Relaxed crystal structures

SiC (R-3m), relaxed in r2SCAN:
{"group": "R-3m", "cell": {"a": 3.083, "c": 76.303}, "sites": [["Si", "6c", 0, 0, 0.0156], ["Si", "6c", 0, 0, 0.2846], ["Si", "6c", 0, 0, 0.415], ["Si", "6c", 0, 0, 0.1146], ["Si", "6c", 0, 0, 0.1858], ["C", "6c", 0, 0, 0.3093], ["C", "6c", 0, 0, 0.3903], ["C", "6c", 0, 0, 0.0899], ["C", "6c", 0, 0, 0.2105], ["C", "6c", 0, 0, 0.4893]]}

Si26BC24N (Pm), relaxed in r2SCAN:
{"group": "Pm", "cell": {"a": 4.357, "b": 3.085, "c": 40.156, "beta": 90.01}, "sites": [["Si", "1a", 0, 0, 0], ["B", "1b", 0.2566, 0.5, 0.0023], ["Si", "1b", 0.503, 0.5, 0.041], ["N", "1a", 0.7528, 0, 0.0433], ["Si", "1a", 0.007, 0, 0.0794], ["C", "1b", 0.2547, 0.5, 0.0795], ["Si", "1b", 0.5031, 0.5, 0.118], ["C", "1a", 0.7542, 0, 0.1174], ["Si", "1a", 0.005, 0, 0.1562], ["C", "1b", 0.2544, 0.5, 0.1562], ["Si", "1b", 0.5043, 0.5, 0.1946], ["C", "1a", 0.7543, 0, 0.1943], ["Si", "1a", 0.0049, 0, 0.2329], ["C", "1b", 0.2545, 0.5, 0.2328], ["Si", "1b", 0.5047, 0.5, 0.2713], ["C", "1a", 0.7546, 0, 0.2711], ["Si", "1a", 0.0049, 0, 0.3096], ["C", "1b", 0.2547, 0.5, 0.3095], ["Si", "1b", 0.5049, 0.5, 0.3479], ["C", "1a", 0.7548, 0, 0.3478], ["Si", "1a", 0.0051, 0, 0.3863], ["C", "1b", 0.2549, 0.5, 0.3862], ["Si", "1b", 0.5051, 0.5, 0.4246], ["C", "1a", 0.755, 0, 0.4245], ["Si", "1a", 0.0052, 0, 0.463], ["C", "1b", 0.2551, 0.5, 0.4629], ["Si", "1b", 0.5053, 0.5, 0.5013], ["C", "1a", 0.7552, 0, 0.5012], ["Si", "1a", 0.0054, 0, 0.5397], ["C", "1b", 0.2553, 0.5, 0.5396], ["Si", "1b", 0.5055, 0.5, 0.578], ["C", "1a", 0.7554, 0, 0.5779], ["Si", "1a", 0.0056, 0, 0.6164], ["C", "1b", 0.2555, 0.5, 0.6163], ["Si", "1b", 0.5057, 0.5, 0.6547], ["C", "1a", 0.7556, 0, 0.6546], ["Si", "1a", 0.0058, 0, 0.6931], ["C", "1b", 0.2557, 0.5, 0.693], ["Si", "1b", 0.5059, 0.5, 0.7314], ["C", "1a", 0.7558, 0, 0.7314], ["Si", "1a", 0.0061, 0, 0.7698], ["C", "1b", 0.2559, 0.5, 0.7697], ["Si", "1b", 0.5061, 0.5, 0.8081], ["C", "1a", 0.756, 0, 0.8081], ["Si", "1a", 0.0065, 0, 0.8466], ["C", "1b", 0.2562, 0.5, 0.8463], ["Si", "1b", 0.5063, 0.5, 0.8848], ["C", "1a", 0.756, 0, 0.8849], ["Si", "1a", 0.0079, 0, 0.9233], ["C", "1b", 0.256, 0.5, 0.9227], ["Si", "1b", 0.5045, 0.5, 0.9612], ["C", "1a", 0.754, 0, 0.9616]]}

Si8BC6N (Pm), no spin, relaxed in r2SCAN:
{"group": "Pm", "cell": {"a": 4.354, "b": 3.101, "c": 12.428, "beta": 90.03}, "sites": [["Si", "1a", 0, 0, 0], ["B", "1b", 0.2534, 0.5, 0.0062], ["Si", "1b", 0.5016, 0.5, 0.131], ["N", "1a", 0.7521, 0, 0.1378], ["Si", "1a", 0.0059, 0, 0.2557], ["C", "1b", 0.2538, 0.5, 0.2551], ["Si", "1b", 0.503, 0.5, 0.3804], ["C", "1a", 0.7533, 0, 0.3776], ["Si", "1a", 0.0048, 0, 0.5041], ["C", "1b", 0.2539, 0.5, 0.5027], ["Si", "1b", 0.5045, 0.5, 0.6279], ["C", "1a", 0.7537, 0, 0.6267], ["Si", "1a", 0.0065, 0, 0.7523], ["C", "1b", 0.254, 0.5, 0.7494], ["Si", "1b", 0.5036, 0.5, 0.8749], ["C", "1a", 0.7522, 0, 0.8748]]}

Si18BC16N (Pm), relaxed in r2SCAN:
{"group": "Pm", "cell": {"a": 5.339, "b": 3.09, "c": 22.684, "beta": 89.86}, "sites": [["B", "1a", 0.0035, 0, 0.0003], ["N", "1b", 0.5003, 0.5, -0.0004], ["Si", "1a", -0.0001, 0, 0.0848], ["Si", "1b", 0.5045, 0.5, 0.084], ["C", "1a", 0.3396, 0, 0.1106], ["C", "1b", 0.8321, 0.5, 0.1132], ["Si", "1a", 0.3381, 0, 0.1947], ["Si", "1b", 0.833, 0.5, 0.1956], ["C", "1a", 0.6683, 0, 0.2237], ["C", "1b", 0.1693, 0.5, 0.2219], ["Si", "1a", 0.6677, 0, 0.3064], ["Si", "1b", 0.1686, 0.5, 0.3056], ["C", "1a", 0.0019, 0, 0.3334], ["C", "1b", 0.5009, 0.5, 0.3339], ["Si", "1a", 0.0011, 0, 0.4167], ["Si", "1b", 0.5003, 0.5, 0.417], ["C", "1a", 0.3338, 0, 0.4447], ["C", "1b", 0.8341, 0.5, 0.4444], ["Si", "1a", 0.3331, 0, 0.5278], ["Si", "1b", 0.8334, 0.5, 0.5276], ["C", "1a", 0.6667, 0, 0.5552], ["C", "1b", 0.1663, 0.5, 0.5555], ["Si", "1a", 0.6659, 0, 0.6383], ["Si", "1b", 0.1657, 0.5, 0.6387], ["C", "1a", -0.0016, 0, 0.6664], ["C", "1b", 0.4997, 0.5, 0.6659], ["Si", "1a", -0.0018, 0, 0.7497], ["Si", "1b", 0.4985, 0.5, 0.749], ["C", "1a", 0.3324, 0, 0.7762], ["C", "1b", 0.8308, 0.5, 0.7778], ["Si", "1a", 0.3295, 0, 0.8591], ["Si", "1b", 0.8319, 0.5, 0.8613], ["C", "1a", 0.6582, 0, 0.8889], ["C", "1b", 0.1693, 0.5, 0.8866], ["Si", "1a", 0.671, 0, 0.9715], ["Si", "1b", 0.1644, 0.5, 0.9702]]}

Si16BC14N (P-42m), relaxed in r2SCAN:
{"group": "P-42m", "cell": {"a": 4.363, "c": 17.487}, "sites": [["B", "1a", 0, 0, 0], ["N", "1d", 0.5, 0.5, 0], ["Si", "4n", 0.2505, 0.2505, 0.0642], ["C", "4m", 0, 0.5, 0.1267], ["Si", "4n", 0.2476, 0.2476, 0.8111], ["C", "2g", 0, 0, 0.2517], ["C", "2h", 0.5, 0.5, 0.2504], ["Si", "4n", 0.2503, 0.2503, 0.3133], ["C", "4m", 0, 0.5, 0.3755], ["Si", "4n", 0.2498, 0.2498, 0.5622], ["C", "1c", 0, 0, 0.5], ["C", "1b", 0.5, 0.5, 0.5]]}

Si16BC14N (Pmm2), relaxed in r2SCAN:
{"group": "Pmm2", "cell": {"a": 6.173, "b": 6.176, "c": 8.735}, "sites": [["B", "1a", 0, 0, -0.0016], ["N", "1c", 0.5, 0, 0.0003], ["C", "1b", 0, 0.5, -0.0008], ["C", "1d", 0.5, 0.5, 0.0007], ["Si", "2e", 0.2476, 0, 0.1276], ["Si", "2f", 0.2477, 0.5, 0.125], ["C", "4i", 0.254, 0.2508, 0.2509], ["Si", "2g", 0, 0.2492, 0.3742], ["Si", "2h", 0.5, 0.2513, 0.3767], ["C", "1a", 0, 0, 0.5001], ["C", "1b", 0, 0.5, 0.4999], ["C", "1c", 0.5, 0, 0.5], ["C", "1d", 0.5, 0.5, 0.4997], ["Si", "2e", 0.2506, 0, 0.6249], ["Si", "2f", 0.2528, 0.5, 0.6241], ["C", "4i", 0.2525, 0.2508, 0.7489], ["Si", "2g", 0, 0.2527, 0.8741], ["Si", "2h", 0.5, 0.2522, 0.8729]]}

Si5C4 (I41/amd), no spin, relaxed in r2SCAN:
{"group": "I4_1/amd", "origin": 1, "cell": {"a": 3.125, "c": 40.959}, "sites": [["Si", "4a", 0, 0, 0], ["C", "8e", 0, 0, 0.2236], ["Si", "8e", 0, 0, 0.4475], ["C", "8e", 0, 0, 0.3289], ["Si", "8e", 0, 0, 0.1044]]}

Si20BC18N (Pmm2), relaxed in r2SCAN:
{"group": "Pmm2", "cell": {"a": 6.171, "b": 15.426, "c": 4.366}, "sites": [["B", "1a", 0, 0, -0.0023], ["N", "1c", 0.5, 0, 0.0016], ["C", "2g", 0, 0.2018, -0.0003], ["C", "2h", 0.5, 0.1999, 0.0011], ["C", "2g", 0, 0.4006, 0], ["C", "2h", 0.5, 0.3999, 0.0001], ["Si", "2e", 0.2486, 0, 0.2562], ["Si", "4i", 0.2502, 0.2005, 0.2497], ["Si", "4i", 0.2498, 0.4002, 0.2498], ["C", "4i", 0.2567, 0.1009, 0.5004], ["C", "4i", 0.2498, 0.3003, 0.5], ["C", "2f", 0.2502, 0.5, 0.5001], ["Si", "2g", 0, 0.1015, 0.7466], ["Si", "2h", 0.5, 0.1016, 0.7515], ["Si", "2g", 0, 0.3009, 0.7509], ["Si", "2h", 0.5, 0.3002, 0.7486], ["Si", "1b", 0, 0.5, 0.7499], ["Si", "1d", 0.5, 0.5, 0.7498]]}

Si16BC14N (Pmm2), relaxed in r2SCAN:
{"group": "Pmm2", "cell": {"a": 6.173, "b": 12.347, "c": 4.368}, "sites": [["B", "1a", 0, 0, -0.002], ["N", "1c", 0.5, 0, 0.0017], ["C", "2g", 0, 0.252, -0.0002], ["C", "2h", 0.5, 0.2499, 0.0012], ["C", "1b", 0, 0.5, 0], ["C", "1d", 0.5, 0.5, 0.0002], ["Si", "2e", 0.2487, 0, 0.2563], ["Si", "4i", 0.2503, 0.2505, 0.2497], ["Si", "2f", 0.2496, 0.5, 0.2498], ["C", "4i", 0.2567, 0.126, 0.5005], ["C", "4i", 0.2499, 0.3752, 0.5001], ["Si", "2g", 0, 0.1267, 0.7467], ["Si", "2h", 0.5, 0.1269, 0.7515], ["Si", "2g", 0, 0.3757, 0.7509], ["Si", "2h", 0.5, 0.3752, 0.7486]]}

Si16BC14N (Pmm2), relaxed in r2SCANh:
{"group": "Pmm2", "cell": {"a": 6.163, "b": 12.324, "c": 4.359}, "sites": [["B", "1a", 0, 0, -0.002], ["N", "1c", 0.5, 0, 0.0017], ["C", "2g", 0, 0.252, -0.0003], ["C", "2h", 0.5, 0.2499, 0.0012], ["C", "1b", 0, 0.5, 0], ["C", "1d", 0.5, 0.5, 0.0002], ["Si", "2e", 0.2489, 0, 0.2562], ["Si", "4i", 0.2503, 0.2505, 0.2496], ["Si", "2f", 0.2496, 0.5, 0.2498], ["C", "4i", 0.2568, 0.126, 0.5005], ["C", "4i", 0.2499, 0.3752, 0.5001], ["Si", "2g", 0, 0.1267, 0.7465], ["Si", "2h", 0.5, 0.1269, 0.7515], ["Si", "2g", 0, 0.3757, 0.7509], ["Si", "2h", 0.5, 0.3751, 0.7486]]}

Si8C7 (C222), relaxed in r2SCAN:
{"group": "C222", "cell": {"a": 4.365, "b": 34.793, "c": 4.367}, "sites": [["C", "2a", 0, 0, 0], ["C", "2c", 0.5, 0, 0.5], ["Si", "8l", 0.2502, 0.0313, 0.2502], ["C", "4h", 0, 0.0625, 0.5], ["C", "4g", 0, 0.5625, 0], ["Si", "8l", 0.249, 0.0938, 0.7509], ["C", "4g", 0, 0.1255, 0], ["C", "4h", 0, 0.6245, 0.5], ["Si", "8l", 0.2552, 0.1563, 0.2542], ["C", "4h", 0, 0.1874, 0.5], ["C", "4g", 0, 0.6875, 0], ["Si", "8l", 0.1939, 0.2171, 0.8027]]}

Si10C9 (C222), relaxed in r2SCAN:
{"group": "C222", "cell": {"a": 4.363, "b": 43.507, "c": 4.364}, "sites": [["C", "2a", 0, 0, 0], ["C", "2c", 0.5, 0, 0.5], ["Si", "8l", 0.25, 0.025, 0.25], ["C", "4h", 0, 0.05, 0.5], ["C", "4g", 0, 0.55, 0], ["Si", "8l", 0.2497, 0.075, 0.7497], ["C", "4g", 0, 0.1, 0], ["C", "4h", 0, 0.6, 0.5], ["Si", "8l", 0.251, 0.125, 0.2491], ["C", "4h", 0, 0.1496, 0.5], ["C", "4g", 0, 0.6504, 0], ["Si", "8l", 0.2448, 0.1751, 0.7458], ["C", "4g", 0, 0.2, 0], ["C", "4h", 0, 0.6999, 0.5], ["Si", "8l", 0.3061, 0.2237, 0.1974]]}

Si16BC14N (P1), relaxed in r2SCAN:
{"group": "P1", "cell": {"a": 6.179, "b": 12.357, "c": 4.362, "alpha": 89.99, "beta": 90.01, "gamma": 90.09}, "sites": [["B", "1a", 0.0023, 0.0018, -0.0001], ["C", "1a", 0.4979, 0.0017, 0.0017], ["C", "1a", 0.0017, 0.2516, -0.0002], ["C", "1a", 0.4966, 0.2502, 0.0002], ["C", "1a", -0.0001, 0.4998, -0.0001], ["C", "1a", 0.5, 0.4997, 0], ["C", "1a", 0.0006, 0.7478, -0.0004], ["C", "1a", 0.5007, 0.7489, 0.0002], ["N", "1a", 0.2556, 0.1293, 0.5006], ["C", "1a", 0.745, 0.1283, 0.4991], ["C", "1a", 0.2495, 0.3741, 0.5007], ["C", "1a", 0.7496, 0.3751, 0.5], ["C", "1a", 0.2502, 0.6244, 0.5001], ["C", "1a", 0.7504, 0.6245, 0.4999], ["C", "1a", 0.2552, 0.8739, 0.5013], ["C", "1a", 0.747, 0.8736, 0.5002], ["Si", "1a", 0.2519, -0.0021, 0.2506], ["Si", "1a", 0.7486, 0.0001, 0.2527], ["Si", "1a", 0.2498, 0.2514, 0.2488], ["Si", "1a", 0.7488, 0.2507, 0.2491], ["Si", "1a", 0.2497, 0.5004, 0.249], ["Si", "1a", 0.7501, 0.5007, 0.2501], ["Si", "1a", 0.251, 0.75, 0.2481], ["Si", "1a", 0.7504, 0.75, 0.2492], ["Si", "1a", -0.0034, 0.1266, 0.7495], ["Si", "1a", 0.5019, 0.1255, 0.7551], ["Si", "1a", -0.0005, 0.3763, 0.751], ["Si", "1a", 0.4996, 0.3759, 0.7498], ["Si", "1a", 0.0001, 0.6249, 0.7502], ["Si", "1a", 0.5005, 0.6253, 0.7491], ["Si", "1a", 0.0009, 0.8734, 0.7471], ["Si", "1a", 0.5012, 0.8741, 0.7524]]}
